Relaxed surfaces of CoNi3Te8 (Pmma)

Miller indices refer to the conventional cell with roughly a = 7.5 Å, b = 7.5 Å, c = 10.6 Å. A slab's termination, or an adsorbate's site, needn't be the most stable one. Unless it was free, the lattice is the bulk crystal's, which may come from another functional.

A (011) slab with O added as an adsorbate (Co4Ni12OTe32), relaxed in r2SCAN with the first 33 atoms held:
49
Lattice="7.4752 0 0 0 13.0405 0 0 0 26.5868" pbc="T T F"
Te 1.869 1.791 7.35
Te 0.091 4.355 7.478
Te 3.647 4.355 7.478
Te 5.606 7.527 7.563
Te 1.869 7.734 7.588
Te 0.168 11.068 7.551
Te 3.569 11.068 7.551
Te 5.606 1.271 7.687
Ni 5.606 9.902 7.81
Ni 1.869 5.528 8.923
Ni 0.007 2.352 9.038
Ni 3.73 2.352 9.038
Co 0.022 8.785 8.964
Co 3.715 8.785 8.964
Ni 5.606 12.13 8.998
Te 5.606 9.897 10.321
Te 3.827 0.231 10.436
Te 7.385 0.231 10.436
Te 1.869 3.424 10.444
Te 0.163 6.737 10.391
Te 3.574 6.737 10.391
Te 1.869 9.655 10.45
Te 5.606 3.217 10.534
Ni 5.606 1.173 12.038
Ni 1.869 7.657 12.049
Te 5.606 5.406 13.643
Te 1.869 5.612 13.553
Te 5.606 12.215 13.637
Te 3.901 2.093 13.696
Te 7.312 2.093 13.696
Te 0.09 8.599 13.651
Te 3.648 8.599 13.651
Te 1.869 11.974 13.765
Ni 3.734 6.511 15.02
Ni 0.005 6.441 15.065
Ni 1.867 9.712 15.072
Co 3.737 0.081 15.16
Co 7.464 0.067 15.158
Ni 5.646 3.31 15.151
O 1.645 3.323 15.825
Ni 1.869 11.906 16.248
Te 1.867 7.558 16.39
Te 5.606 1.129 16.514
Te 0.085 4.33 16.507
Te 1.85 1.23 16.579
Te 3.912 10.813 16.565
Te 7.297 10.812 16.562
Te 4.112 4.662 16.705
Te 5.608 7.1 16.738

A (011) slab with O added as an adsorbate (Co4Ni12OTe32), relaxed in r2SCAN with the first 33 atoms held:
49
Lattice="7.4752 0 0 0 13.0405 0 0 0 26.5868" pbc="T T F"
Te 1.869 1.791 7.35
Te 0.091 4.355 7.478
Te 3.647 4.355 7.478
Te 5.606 7.527 7.563
Te 1.869 7.734 7.588
Te 0.168 11.068 7.551
Te 3.569 11.068 7.551
Te 5.606 1.271 7.687
Ni 5.606 9.902 7.81
Ni 1.869 5.528 8.923
Ni 0.007 2.352 9.038
Ni 3.73 2.352 9.038
Co 0.022 8.785 8.964
Co 3.715 8.785 8.964
Ni 5.606 12.13 8.998
Te 5.606 9.897 10.321
Te 3.827 0.231 10.436
Te 7.385 0.231 10.436
Te 1.869 3.424 10.444
Te 0.163 6.737 10.391
Te 3.574 6.737 10.391
Te 1.869 9.655 10.45
Te 5.606 3.217 10.534
Ni 5.606 1.173 12.038
Ni 1.869 7.657 12.049
Te 5.606 5.406 13.643
Te 1.869 5.612 13.553
Te 5.606 12.215 13.637
Te 3.901 2.093 13.696
Te 7.312 2.093 13.696
Te 0.09 8.599 13.651
Te 3.648 8.599 13.651
Te 1.869 11.974 13.765
Ni 3.745 6.525 15.03
Ni 7.464 6.519 15.039
Ni 1.869 9.726 15.069
Co 3.765 13.036 15.136
Co 7.447 13.034 15.138
Ni 5.609 3.465 15.222
Ni 1.87 11.952 16.283
Te 1.87 7.546 16.412
Te 1.866 1.299 16.5
Te 3.866 10.709 16.533
Te 7.348 10.711 16.533
Te 3.846 4.619 16.637
Te 7.417 4.578 16.614
Te 5.605 0.516 16.742
Te 5.601 7.107 16.742
O 5.61 2.43 16.805

A (011) slab with O added as an adsorbate (Co4Ni12OTe32), relaxed in r2SCAN with the first 33 atoms held:
49
Lattice="7.4752 0 0 0 13.0405 0 0 0 26.5868" pbc="T T F"
Te 1.869 1.791 7.35
Te 0.091 4.355 7.478
Te 3.647 4.355 7.478
Te 5.606 7.527 7.563
Te 1.869 7.734 7.588
Te 0.168 11.068 7.551
Te 3.569 11.068 7.551
Te 5.606 1.271 7.687
Ni 5.606 9.902 7.81
Ni 1.869 5.528 8.923
Ni 0.007 2.352 9.038
Ni 3.73 2.352 9.038
Co 0.022 8.785 8.964
Co 3.715 8.785 8.964
Ni 5.606 12.13 8.998
Te 5.606 9.897 10.321
Te 3.827 0.231 10.436
Te 7.385 0.231 10.436
Te 1.869 3.424 10.444
Te 0.163 6.737 10.391
Te 3.574 6.737 10.391
Te 1.869 9.655 10.45
Te 5.606 3.217 10.534
Ni 5.606 1.173 12.038
Ni 1.869 7.657 12.049
Te 5.606 5.406 13.643
Te 1.869 5.612 13.553
Te 5.606 12.215 13.637
Te 3.901 2.093 13.696
Te 7.312 2.093 13.696
Te 0.09 8.599 13.651
Te 3.648 8.599 13.651
Te 1.869 11.974 13.765
Co 3.776 0.048 15.126
Co 7.437 0.048 15.126
Ni 5.606 3.279 15.101
Ni 3.767 6.502 15.071
Ni 7.446 6.502 15.071
Ni 1.869 9.761 15.165
O 5.606 9.287 15.715
Ni 1.869 12.058 16.258
Te 1.869 7.547 16.441
Te 5.606 1.108 16.495
Te 1.869 1.349 16.528
Te 5.606 7.532 16.51
Te 4.049 4.534 16.667
Te 7.164 4.534 16.667
Te 3.838 10.913 16.674
Te 7.375 10.913 16.674

A (011) slab with O added as an adsorbate (Co4Ni12OTe32), relaxed in HSE06+D4 with the first 33 atoms held:
49
Lattice="7.4752 0 0 0 13.0405 0 0 0 26.5868" pbc="T T F"
Te 1.869 1.791 7.35
Te 0.091 4.355 7.478
Te 3.647 4.355 7.478
Te 5.606 7.527 7.563
Te 1.869 7.734 7.588
Te 0.168 11.068 7.551
Te 3.569 11.068 7.551
Te 5.606 1.271 7.687
Ni 5.606 9.902 7.81
Ni 1.869 5.528 8.923
Ni 0.007 2.352 9.038
Ni 3.73 2.352 9.038
Co 0.022 8.785 8.964
Co 3.715 8.785 8.964
Ni 5.606 12.13 8.998
Te 5.606 9.897 10.321
Te 3.827 0.231 10.436
Te 7.385 0.231 10.436
Te 1.869 3.424 10.444
Te 0.163 6.737 10.391
Te 3.574 6.737 10.391
Te 1.869 9.655 10.45
Te 5.606 3.217 10.534
Ni 5.606 1.173 12.038
Ni 1.869 7.657 12.049
Te 5.606 5.406 13.643
Te 1.869 5.612 13.553
Te 5.606 12.215 13.637
Te 3.901 2.093 13.696
Te 7.312 2.093 13.696
Te 0.09 8.599 13.651
Te 3.648 8.599 13.651
Te 1.869 11.974 13.765
Ni 0.011 6.431 15.025
Ni 3.732 6.504 14.984
Ni 1.871 9.709 15.006
Co 3.745 0.089 15.107
Co 7.45 0.076 15.109
Ni 5.647 3.301 15.106
O 1.638 3.259 15.787
Ni 1.836 11.891 16.24
Te 1.866 7.563 16.308
Te 7.259 10.766 16.339
Te 0.087 4.3 16.433
Te 3.888 10.802 16.428
Te 5.598 1.135 16.454
Te 1.842 1.241 16.517
Te 4.14 4.662 16.647
Te 5.608 7.078 16.661
